Relaxed surfaces of Sr2SiS4 (P21)

Miller indices refer to the conventional cell with roughly a = 6.6 Å, b = 6.7 Å, c = 8.3 Å, beta = 108.2°. A slab's termination, or an adsorbate's site, needn't be the most stable one. Unless it was free, the lattice is the bulk crystal's, which may come from another functional.

A (10-1) slab (16 S, 4 Si and 8 Sr atoms), relaxed in r2SCAN:
28
Lattice="6.7132 0 0 0 8.7955 0 0 0 25.1803" pbc="T T F"
Sr 1.807 0.939 7.94
S 1.424 3.821 8.016
S 3.369 7.244 8.244
S 0.033 7.437 8.381
S 4.791 1.591 8.581
Sr 5.185 4.834 8.619
Si 4.972 8.323 9.107
Si 1.57 3.543 10.103
S 1.454 1.514 10.765
S 3.306 4.441 10.938
Sr 1.794 7.14 10.885
S 0.011 4.588 11.112
S 4.864 7.982 11.233
Sr 5.083 2.094 11.593
Sr 1.726 3.914 13.587
S 1.507 6.822 13.947
S 3.367 1.42 14.068
S 6.663 1.568 14.242
Sr 5.15 7.664 14.295
S 4.811 4.494 14.416
Si 4.926 2.466 15.078
Si 1.616 6.481 16.073
Sr 1.828 1.174 16.561
S 1.435 4.417 16.599
S 3.389 7.367 16.799
S 0.012 7.56 16.936
S 4.781 2.187 17.164
Sr 5.163 5.069 17.24

A (011) slab (24 S, 6 Si and 12 Sr atoms), relaxed in r2SCAN with the first 14 atoms held:
42
Lattice="6.5924 0 0 2.5842 10.3132 0 0 0 29.0436" pbc="T T F"
S 4.192 10.065 12.796
Sr 3.676 5.152 12.982
S 4.68 2.209 13.197
S 5.921 7.163 13.371
Sr 7.881 9.596 13.567
S 1.118 3.753 13.836
Si 4.602 8.578 14.249
Si 5.998 2.861 14.73
S 2.89 7.558 14.995
Sr 2.719 2.031 15.632
S 4.842 4.312 15.756
S 5.759 9.371 15.84
S 6.408 1.198 15.978
Sr 6.925 6.501 16.247
S 4.206 5.949 7.886
S 7.314 8.37 8.014
S 5.882 2.871 8.126
Sr 3.688 0.912 8.253
Sr 7.909 5.507 8.555
S 3.687 10.03 9.047
Si 4.639 4.306 9.083
Si 8.558 8.938 9.634
S 2.863 3.32 9.836
Sr 5.244 7.919 10.416
S 5.797 4.952 10.765
S 7.325 10.275 10.754
S 2.309 7.253 10.901
Sr 6.903 2.1 11
Sr 3.647 9.44 18.01
S 1.694 4.176 18.141
S 4.695 6.567 18.323
S 3.296 1.192 18.374
Sr 5.334 3.611 18.686
S 7.671 8.149 19.196
Si 2.036 2.526 19.459
S 6.88 1.455 19.995
Si 5.883 7.2 19.985
Sr 2.627 5.975 20.508
Sr 4.321 0.248 20.852
S 4.681 8.639 20.971
S 3.242 3.121 21.094
S 6.333 5.535 21.154

A (101) slab (24 S, 6 Si and 12 Sr atoms), relaxed in r2SCAN with the first 14 atoms held:
42
Lattice="6.7132 0 0 0 12.0625 0 0 0 27.8128" pbc="T T F"
S 1.469 10.59 11.979
S 3.373 7.212 12.752
Sr 5.105 9.819 12.787
S 6.685 7.133 12.909
Sr 1.769 4.678 13.24
S 1.506 1.682 13.67
Si 1.604 11.624 13.823
Si 4.96 6.535 13.99
S 4.863 4.415 14.143
Sr 5.125 1.419 14.572
S 3.328 11.026 14.903
Sr 1.748 8.34 15.025
S 0.016 10.948 15.061
S 4.825 7.57 15.834
S 1.161 3.37 7.689
S 3.339 12.044 8.421
Sr 5.231 2.442 8.629
S 0.017 11.891 8.659
S 1.178 6.658 9.128
Sr 1.767 9.563 9.248
Si 1.433 4.558 9.365
Si 4.933 11.388 9.625
S 4.782 9.27 9.885
S 3.3 4.072 10.326
Sr 5.197 6.364 10.437
Sr 1.788 1.297 10.637
S 0.019 3.859 10.854
S 4.804 0.46 11.456
S 1.447 5.637 16.357
S 3.376 2.238 16.959
Sr 5.144 4.8 17.175
Sr 1.84 11.795 17.376
S 6.657 2.024 17.487
S 1.426 8.889 17.928
Si 1.577 6.771 18.187
Si 4.79 1.539 18.448
Sr 5.124 8.597 18.565
S 4.535 11.501 18.685
Sr 1.875 3.655 19.184
S 3.373 6.268 19.154
S 6.696 6.115 19.392
S 4.518 2.727 20.124

A (010) slab (16 S, 4 Si and 8 Sr atoms), relaxed in r2SCAN with the first 12 atoms held:
28
Lattice="6.5924 0 0 2.5842 7.8291 0 0 0 28.7816" pbc="T T F"
S 4.192 0.486 12.509
S 5.474 4.982 12.547
Si 7.186 6.241 12.644
Sr 2.917 3.364 12.809
Sr 3.873 7.458 12.789
S 7.264 2.091 14.413
S 8.343 5.807 14.368
S 3.702 2.847 15.903
S 4.984 7.343 15.866
Si 1.99 1.588 16.001
Sr 5.304 0.371 16.145
Sr 6.26 4.465 16.166
S 7.243 2.281 7.841
S 5.079 7.438 9.221
Si 1.956 1.675 9.359
Sr 5.322 0.538 9.528
Sr 6.127 4.421 9.621
S 3.664 2.92 9.695
S 8.479 5.767 11.019
S 0.78 2.001 11.144
S 1.969 5.737 17.616
S 0.863 1.999 17.787
Sr 3.178 3.382 19.045
S 5.663 4.873 19.167
Sr 4.013 7.251 19.157
S 4.263 0.359 19.333
Si 7.404 6.11 19.387
S 2.106 5.567 20.924
